Relaxed point defects in CaCrP2O8 (C2/m)

Each is one defect in a periodic cell, named by the atoms that it adds and removes. Nearby atoms may have rearranged, and its site needn't be the most stable one. Unless it was free, the lattice is the bulk crystal's, which may come from another functional.

One interstitial H atom (Ca2Cr2HO16P4, net moment 5 μB), relaxed in r2SCAN+U with the lattice free:
25
Lattice="-0.014 -5.1887 0.0409 8.0748 0.0212 0.0537 3.8324 7.7372 6.7941" pbc="T T T"
H 5.95 -1.041 0.159
O 1.472 -2.718 0.459
O 5.878 -0.102 0.571
P 9.048 -2.538 1.939
O 4.277 -1.363 1.975
O 8.271 -1.188 1.967
P 5.127 -0.093 1.972
O 4.288 1.183 2.015
O 8.087 1.463 2.149
O 2.058 2.636 2.911
O 6.117 -0.096 3.126
Cr 3.887 2.584 3.442
Cr 7.963 -0.001 3.451
O 9.773 0.098 3.785
O 5.726 2.537 3.96
O 7.82 3.716 4.693
O 3.511 3.995 4.834
O 7.613 1.184 4.919
O 3.492 1.342 4.925
P 6.847 2.535 4.971
P 10.704 5.28 4.994
O 9.938 5.301 6.314
O 6.406 2.693 6.418
Ca 4.136 2.837 6.818
Ca 7.589 4.876 6.811
